Relaxed crystal structures

Nb2CoRhB2 (Pmc21), relaxed in r2SCAN:
{"group": "Pmc2_1", "cell": {"a": 3.343, "b": 6.939, "c": 6.016}, "sites": [["Nb", "2a", 0, 0.4258, 0.023], ["Nb", "2b", 0.5, 0.0713, 0.9708], ["Co", "2a", 0, 0.8128, 0.1524], ["Rh", "2b", 0.5, 0.6925, 0.857], ["B", "2a", 0, 0.1125, 0.2618], ["B", "2b", 0.5, 0.3657, 0.7328]]}

Nb2VCoP2 (Pmc21), relaxed in r2SCAN:
{"group": "Pmc2_1", "cell": {"a": 3.466, "b": 7.244, "c": 6.358}, "sites": [["Nb", "2a", 0, 0.422, 0.03], ["Nb", "2b", 0.5, 0.0748, 0.9638], ["Co", "2a", 0, 0.8099, 0.1438], ["V", "2b", 0.5, 0.6899, 0.8553], ["P", "2a", 0, 0.1104, 0.2583], ["P", "2b", 0.5, 0.3697, 0.7258]]}

Nb3Co3Be2P (P-62m), relaxed in r2SCAN:
{"group": "P-62m", "cell": {"a": 6.031, "c": 3.472}, "sites": [["Nb", "3g", 0.5766, 0, 0.5], ["Co", "3f", 0.2429, 0, 0], ["Be", "2c", "1/3", "2/3", 0], ["P", "1b", 0, 0, 0.5]]}

Nb3Co3Be2P (P-6), relaxed in r2SCAN:
{"group": "P-6", "cell": {"a": 6.181, "c": 3.354}, "sites": [["Nb", "3k", 0.5975, 0.011, 0.5], ["Co", "3j", 0.2468, 0.002, 0], ["P", "1c", "1/3", "2/3", 0], ["Be", "1e", "2/3", "1/3", 0], ["Be", "1b", 0, 0, 0.5]]}

Nb2CoRhB2 (P21/m), relaxed in r2SCAN:
{"group": "P2_1/m", "cell": {"a": 5.981, "b": 3.38, "c": 6.872, "beta": 89.7}, "sites": [["Nb", "2e", 0.0231, 0.25, 0.6886], ["Nb", "2e", 0.5223, 0.25, 0.828], ["Co", "2e", 0.1393, 0.25, 0.0588], ["Rh", "2e", 0.6559, 0.25, 0.4372], ["B", "2e", 0.2625, 0.25, 0.3566], ["B", "2e", 0.7809, 0.25, 0.1075]]}

NbCoB (P4/nmm), relaxed in r2SCAN:
{"group": "P4/nmm", "origin": 2, "cell": {"a": 3.352, "c": 5.882}, "sites": [["Nb", "2c", 0.25, 0.25, 0.6631], ["Co", "2a", 0.75, 0.25, 0], ["B", "2c", 0.25, 0.25, 0.2232]]}

NbCoB (I4/mmm), relaxed in r2SCAN:
{"group": "I4/mmm", "cell": {"a": 3.32, "c": 12.082}, "sites": [["Nb", "4e", 0, 0, 0.3286], ["Co", "4c", 0, 0.5, 0], ["B", "4e", 0, 0, 0.1188]]}
